Relaxed structures from a DFT study of CH3C adsorbed on Si-terminated Mo3Si(110)

They can include metastable forms and reference structures, such as a clean host or a free molecule. Learned potentials proposed many of the starting structures, and made any amorphous part.

A slab (C2H3Mo48Si24), relaxed in rev-vdW-DF2 with the first 32 atoms held:
77
Lattice="11.9807 0 0 -3.9936 11.2955 0 0 0 22.5" pbc="T T F"
Si 5.99 0 6
Si 9.984 1.412 6
Si 1.997 2.824 6
Si 5.99 4.236 6
Si -1.997 5.648 6
Si 1.997 7.06 6
Si 5.99 8.472 6
Si -1.997 9.884 6
Mo 0.499 0.706 6.865
Mo 3.494 0.706 6.865
Mo -0.499 3.53 6.865
Mo 8.486 3.53 6.865
Mo 4.493 6.354 6.865
Mo 7.488 6.354 6.865
Mo 0.499 9.178 6.865
Mo 3.494 9.178 6.865
Mo 7.987 0.706 7.729
Mo 5.99 2.118 7.729
Mo 3.994 3.53 7.729
Mo 1.997 4.942 7.729
Mo 0 6.354 7.729
Mo -1.997 7.766 7.729
Mo 7.987 9.178 7.729
Mo 5.99 10.589 7.729
Mo 1.498 2.118 8.594
Mo 10.483 2.118 8.594
Mo 6.489 4.942 8.594
Mo 9.485 4.942 8.594
Mo 2.496 7.766 8.594
Mo 5.491 7.766 8.594
Mo -1.498 10.589 8.594
Mo 1.498 10.589 8.594
Si 0.003 0.014 9.426
Si 3.987 1.4 9.437
Si 7.995 2.841 9.443
Si 0.001 4.225 9.438
Si 4 5.655 9.434
Si 7.98 7.043 9.441
Si 0.009 8.484 9.438
Si 3.986 9.874 9.437
Mo 9.423 0.623 10.323
Mo 6.549 0.792 10.319
Mo 5.427 3.452 10.318
Mo 2.555 3.607 10.32
Mo 1.448 6.281 10.337
Mo -1.432 6.424 10.317
Mo -2.556 9.086 10.315
Mo 6.552 9.265 10.316
Mo 1.982 0.683 11.131
Mo 3.991 7.769 11.139
Mo -0.003 2.126 11.159
Mo 9.979 3.532 11.175
Mo 7.985 4.941 11.169
Mo 5.994 6.359 11.171
Mo 2.005 9.204 11.16
Mo 0 10.594 11.161
Mo 4.432 2.061 12.109
Mo 7.527 2.198 12.107
Mo 0.502 4.853 12.143
Mo 3.511 5.076 12.142
Mo 8.446 7.701 12.108
Mo -0.473 7.85 12.086
Mo 4.441 10.526 12.109
Mo 7.529 10.654 12.104
Si 6.032 0.088 12.693
Si 9.933 1.348 12.691
Si 2.049 2.803 12.677
Si 5.917 4.191 12.704
Si -1.932 5.71 12.702
Si 1.927 7.092 12.739
Si 6.028 8.537 12.683
Si -2.05 9.83 12.688
C 2.057 5.404 13.634
C 1.992 5.2 15.126
H 2.109 4.13 15.372
H 1.027 5.529 15.546
H 2.795 5.748 15.646

A slab (C2H3Mo48Si24), relaxed in rev-vdW-DF2 with the first 32 atoms held:
77
Lattice="11.9807 0 0 -3.9936 11.2955 0 0 0 22.5" pbc="T T F"
Si 5.99 0 6
Si 9.984 1.412 6
Si 1.997 2.824 6
Si 5.99 4.236 6
Si -1.997 5.648 6
Si 1.997 7.06 6
Si 5.99 8.472 6
Si -1.997 9.884 6
Mo 0.499 0.706 6.865
Mo 3.494 0.706 6.865
Mo -0.499 3.53 6.865
Mo 8.486 3.53 6.865
Mo 4.493 6.354 6.865
Mo 7.488 6.354 6.865
Mo 0.499 9.178 6.865
Mo 3.494 9.178 6.865
Mo 7.987 0.706 7.729
Mo 5.99 2.118 7.729
Mo 3.994 3.53 7.729
Mo 1.997 4.942 7.729
Mo 0 6.354 7.729
Mo -1.997 7.766 7.729
Mo 7.987 9.178 7.729
Mo 5.99 10.589 7.729
Mo 1.498 2.118 8.594
Mo 10.483 2.118 8.594
Mo 6.489 4.942 8.594
Mo 9.485 4.942 8.594
Mo 2.496 7.766 8.594
Mo 5.491 7.766 8.594
Mo -1.498 10.589 8.594
Mo 1.498 10.589 8.594
Si 0.008 0.01 9.437
Si 3.984 1.399 9.438
Si 7.995 2.841 9.441
Si -0.006 4.229 9.435
Si 3.993 5.658 9.438
Si 7.979 7.043 9.443
Si 0.007 8.483 9.438
Si 3.991 9.87 9.426
Mo 9.422 0.619 10.316
Mo 6.549 0.798 10.315
Mo 5.426 3.46 10.318
Mo 2.545 3.603 10.336
Mo 1.439 6.277 10.321
Mo -1.434 6.432 10.318
Mo -2.555 9.092 10.318
Mo 6.552 9.261 10.322
Mo 0.004 2.116 11.14
Mo 2.012 9.201 11.131
Mo 1.989 0.68 11.16
Mo 9.981 3.525 11.171
Mo 7.989 4.942 11.169
Mo 5.995 6.351 11.175
Mo 3.997 7.758 11.159
Mo 0 10.585 11.161
Mo 4.467 2.034 12.086
Mo 7.528 2.183 12.108
Mo 0.483 4.808 12.144
Mo 3.492 5.032 12.142
Mo 8.447 7.686 12.107
Mo -0.437 7.822 12.11
Mo 4.453 10.526 12.104
Mo 7.54 10.654 12.108
Si 6.045 0.053 12.688
Si 9.947 1.346 12.683
Si 2.068 2.791 12.738
Si 5.926 4.174 12.702
Si -1.923 5.693 12.704
Si 1.947 7.082 12.678
Si 6.042 8.536 12.691
Si -2.038 9.796 12.692
C 1.932 4.479 13.634
C 2.004 4.682 15.126
H 1.897 5.754 15.372
H 2.968 4.344 15.543
H 1.197 4.142 15.648
